Relaxed crystal structures

LaPtTaO6 (P312), relaxed in r2SCAN:
{"group": "P312", "cell": {"a": 5.253, "c": 5.248}, "sites": [["La", "1a", 0, 0, 0], ["Pt", "1d", "1/3", "2/3", 0.5], ["Ta", "1f", "2/3", "1/3", 0.5], ["O", "6l", 0.3675, 0.0042, 0.2885]]}

LiLaPt2O4 (P42/mmc), relaxed in r2SCAN:
{"group": "P4_2/mmc", "cell": {"a": 5.952, "c": 5.648}, "sites": [["La", "2c", 0, 0.5, 0], ["Li", "2e", 0, 0, 0.25], ["Pt", "4k", 0.2545, 0.5, 0.5], ["O", "8n", 0.2464, 0.2464, 0.25]]}

Li2La2PdPt3O8 (Pmm2), relaxed in r2SCAN:
{"group": "Pmm2", "cell": {"a": 5.943, "b": 5.668, "c": 5.921}, "sites": [["La", "1c", 0.5, 0, 0], ["La", "1b", 0, 0.5, 0.5058], ["Li", "2g", 0, 0.2486, 0.0021], ["Pt", "1d", 0.5, 0.5, 0.2567], ["Pd", "1d", 0.5, 0.5, 0.7472], ["Pt", "2e", 0.2546, 0, 0.5033], ["O", "4i", 0.2471, 0.2508, 0.2495], ["O", "4i", 0.2454, 0.2478, 0.7559]]}

LaIrO3 (Cmcm), relaxed in r2SCAN:
{"group": "Cmcm", "cell": {"a": 3.355, "b": 9.761, "c": 7.648}, "sites": [["La", "4c", 0, 0.2454, 0.25], ["Ir", "4a", 0, 0, 0], ["O", "4c", 0, 0.9196, 0.25], ["O", "8f", 0, 0.6264, 0.0462]]}

La2RhIrO6 (C2/m), relaxed in r2SCAN:
{"group": "C2/m", "cell": {"a": 9.747, "b": 3.336, "c": 7.648, "beta": 90.17}, "sites": [["La", "4i", 0.2465, 0, 0.2509], ["Ir", "2a", 0, 0, 0], ["Rh", "2c", 0, 0, 0.5], ["O", "4i", 0.9219, 0, 0.2499], ["O", "4i", 0.6269, 0, 0.0457], ["O", "4i", 0.628, 0, 0.4526]]}

LaNdRhIrO6 (Cm), relaxed in r2SCAN:
{"group": "Cm", "cell": {"a": 9.714, "b": 3.318, "c": 7.59, "beta": 90.26}, "sites": [["La", "2a", 0.248, 0, 0.251], ["Nd", "2a", 0.7564, 0, 0.7491], ["Ir", "2a", 0.0017, 0, -0.0023], ["Rh", "2a", 0.0021, 0, 0.5029], ["O", "2a", 0.9231, 0, 0.2502], ["O", "2a", 0.0844, 0, 0.7505], ["O", "2a", 0.6295, 0, 0.041], ["O", "2a", 0.3724, 0, 0.9511], ["O", "2a", 0.6305, 0, 0.4568], ["O", "2a", 0.372, 0, 0.5518]]}

LaNdRhIrO6 (P21), relaxed in r2SCAN:
{"group": "P2_1", "cell": {"a": 5.41, "b": 5.861, "c": 7.863, "beta": 90.06}, "sites": [["La", "2a", 0.229, 0.07, -0.0003], ["Nd", "2a", 0.2757, 0.9225, 0.5002], ["Ir", "2a", 0.7512, -0.0026, 0.7482], ["Rh", "2a", 0.7521, -0.0024, 0.2523], ["O", "2a", 0.3519, 0.4689, -0.0002], ["O", "2a", 0.1387, 0.5321, 0.4996], ["O", "2a", 0.438, 0.1966, 0.3066], ["O", "2a", 0.4398, 0.1966, 0.6931], ["O", "2a", 0.0682, 0.8023, 0.2031], ["O", "2a", 0.066, 0.8031, 0.7963]]}

LaNdRhIrO6 (R3), relaxed in r2SCAN:
{"group": "R3", "cell": {"a": 5.787, "c": 12.735}, "sites": [["La", "3a", 0, 0, 0.25], ["Nd", "3a", 0, 0, 0.7478], ["Ir", "3a", 0, 0, -0.0006], ["Rh", "3a", 0, 0, 0.4995], ["O", "9b", 0.5878, -0.0128, 0.2565], ["O", "9b", 0.3983, -0.0056, 0.7525]]}
